Relaxed structures: Pnma LaYO3(001) on F-43m LuNiSb(110)

1 cell of LaYO3(001) on 2 of LuNiSb(110), with [100] along [001]; the film is strained by +3.3% and +2.0% in the plane and −2.2% along its normal. The learned potential PET-MAD placed the film on the substrate, for up to three pairs of terminations. DFT then relaxed up to 6 Å on each side of the interface, with the rest of the substrate held and the rest of the film rigid, and the same atoms of each slab alone.

The interface (14 La, 22 Lu, 22 Ni, 42 O, 22 Sb and 14 Y atoms), relaxed in r2SCAN+rVV10:
136
Lattice="0 6.1986 0 -8.7661 0 0 0 0 56" pbc="T T F"
Sb -4.384 3.116 6.524
Sb -0.001 3.116 6.524
Lu -4.383 0.015 6.61
Lu 0 0.015 6.61
Ni -6.574 4.602 6.76
Ni -2.191 4.602 6.76
Sb -6.575 0.011 8.8
Sb -2.192 0.011 8.8
Ni -4.383 1.529 8.814
Ni 0 1.529 8.814
Lu -6.575 3.095 8.789
Lu -2.192 3.095 8.789
Sb -4.383 3.094 10.998
Sb 0 3.094 10.998
Ni -6.575 4.648 10.993
Ni -2.192 4.648 10.993
Lu -4.383 6.194 11
Lu 0 6.194 11
Sb -6.575 0 13.183
Sb -2.192 0 13.183
Ni -4.383 1.55 13.183
Ni 0 1.55 13.183
Lu -6.575 3.099 13.183
Lu -2.192 3.099 13.183
Lu -4.383 0 15.375
Lu 0 0 15.375
Sb -4.383 3.099 15.375
Sb 0 3.099 15.375
Ni -6.575 4.649 15.375
Ni -2.192 4.649 15.375
Sb -6.575 0 17.567
Sb -2.192 0 17.567
Ni -4.383 1.55 17.567
Ni 0 1.55 17.567
Lu -6.575 3.099 17.567
Lu -2.192 3.099 17.567
Lu -4.383 0 19.758
Lu 0 0 19.758
Sb -4.383 3.099 19.758
Sb 0 3.099 19.758
Ni -6.575 4.649 19.758
Ni -2.192 4.649 19.758
Sb -6.575 0 21.95
Sb -2.192 0 21.95
Ni -4.383 1.55 21.95
Ni 0 1.55 21.95
Lu -6.575 3.099 21.95
Lu -2.192 3.099 21.95
Sb -8.762 3.098 24.129
Sb -4.387 3.098 24.129
Ni -6.575 4.651 24.131
Ni -2.192 4.654 24.118
Lu -8.761 6.192 24.144
Lu -4.389 6.192 24.144
Sb -2.193 0.017 26.32
Ni -8.761 1.528 26.28
Ni -4.389 1.527 26.281
Lu -6.575 3.095 26.323
Lu -2.192 3.078 26.294
Sb -6.574 0.034 26.365
Ni -2.192 4.508 28.26
Ni -6.575 4.572 28.362
Sb -8.757 3.074 28.567
Sb -4.393 3.073 28.569
Lu -4.322 6.132 28.572
Lu -0.063 6.134 28.568
O -4.053 6.062 30.595
O -0.337 6.067 30.59
La -6.581 5.1 31.31
La -2.189 4.71 31.45
O -6.578 1.231 31.587
Y -8.755 1.816 31.652
Y -4.402 1.812 31.656
O -2.196 2.351 32.108
O -4.976 3.849 32.504
O -8.204 3.863 32.494
O -8.541 0.971 33.621
O -4.614 0.965 33.627
O -2.2 5.351 33.596
La -6.576 2.204 34.263
Y -4.397 5.033 34.396
Y -0.001 5.04 34.395
La -2.194 1.592 34.54
O -6.584 4.677 35.054
O -3.736 3.22 35.554
O -0.661 3.236 35.563
O -0.676 0.063 36.139
O -3.758 0.019 36.173
O -6.579 1.528 36.527
La -2.203 4.681 37.141
Y -4.388 1.902 37.275
Y -0.006 1.902 37.271
La -6.577 5.325 37.405
O -2.202 2.276 38.018
O -8.116 3.75 38.4
O -5.032 3.782 38.378
O -8.108 0.646 39.008
O -5.025 0.684 39.039
O -2.203 5.373 39.395
La -6.576 2.226 40.009
Y -4.391 5.003 40.14
Y -0.007 5.002 40.141
La -2.203 1.581 40.272
O -6.581 4.628 40.887
O -3.754 3.12 41.244
O -0.667 3.157 41.269
O -3.758 0.019 41.91
O -0.676 0.063 41.876
O -6.579 1.528 42.264
La -2.203 4.681 42.878
Y -4.388 1.902 43.011
Y -0.006 1.902 43.007
La -6.577 5.325 43.142
O -2.202 2.276 43.755
O -8.116 3.75 44.137
O -5.032 3.782 44.115
O -8.108 0.646 44.745
O -5.025 0.684 44.776
O -2.197 5.348 45.176
La -6.584 2.286 45.713
Y -4.375 5.032 45.899
Y -0.023 5.026 45.9
La -2.209 1.561 46.065
O -6.58 4.683 46.64
O -4.134 2.925 46.695
O -0.272 2.915 46.688
O -3.694 0.104 47.677
O -0.708 0.102 47.672
O -6.585 1.49 48.429
Y -4.392 2.156 48.638
Y -0.013 2.154 48.634
La -6.583 5.228 48.84
O -2.202 2.542 48.874
La -2.201 4.873 48.922
O -8.553 4.18 49.466
O -4.614 4.18 49.473

The strained slab of Pnma LaYO3(001) alone (14 La, 42 O and 14 Y atoms), relaxed in r2SCAN+rVV10:
70
Lattice="0 6.1986 0 -8.7661 0 0 0 0 32" pbc="T T F"
O -4.164 5.891 6.675
O -0.243 5.896 6.668
O -6.586 1.333 7.244
La -2.202 4.838 7.309
La -6.588 5.201 7.26
Y -4.399 1.713 7.523
Y -0.007 1.716 7.516
O -2.203 2.344 7.769
O -8.112 3.745 8.461
O -5.072 3.739 8.465
O -8.493 0.924 9.445
O -4.678 0.921 9.453
O -2.206 5.388 9.498
La -6.586 2.283 10.097
Y -4.403 5.016 10.249
Y -0.007 5.022 10.246
La -2.199 1.575 10.433
O -6.59 4.696 10.941
O -3.723 3.21 11.4
O -0.681 3.224 11.407
O -3.763 0.041 12.03
O -0.681 0.086 11.996
O -6.584 1.551 12.383
La -2.208 4.704 12.998
Y -4.393 1.925 13.131
Y -0.012 1.925 13.127
La -6.582 5.347 13.262
O -2.207 2.298 13.875
O -5.037 3.804 14.235
O -8.121 3.773 14.257
O -8.113 0.668 14.865
O -5.03 0.707 14.896
O -2.208 5.396 15.251
La -6.581 2.248 15.866
Y -4.396 5.026 15.997
Y -0.013 5.025 15.998
La -2.208 1.604 16.129
O -6.586 4.65 16.744
O -3.759 3.143 17.1
O -0.673 3.18 17.125
O -0.681 0.086 17.733
O -3.763 0.041 17.767
O -6.584 1.551 18.12
La -2.208 4.704 18.735
Y -4.393 1.925 18.868
Y -0.012 1.925 18.864
La -6.582 5.347 18.998
O -2.207 2.298 19.611
O -8.121 3.773 19.994
O -5.037 3.804 19.972
O -8.113 0.668 20.602
O -5.03 0.707 20.633
O -2.203 5.37 21.033
La -6.589 2.309 21.57
Y -0.028 5.049 21.757
Y -4.38 5.055 21.756
La -2.215 1.584 21.922
O -0.277 2.938 22.545
O -6.585 4.705 22.497
O -4.139 2.948 22.552
O -3.699 0.126 23.534
O -0.713 0.125 23.529
O -6.59 1.512 24.286
Y -4.397 2.179 24.495
Y -0.018 2.177 24.491
O -2.207 2.565 24.73
La -6.588 5.251 24.697
La -2.206 4.896 24.778
O -8.558 4.202 25.323
O -4.619 4.203 25.33
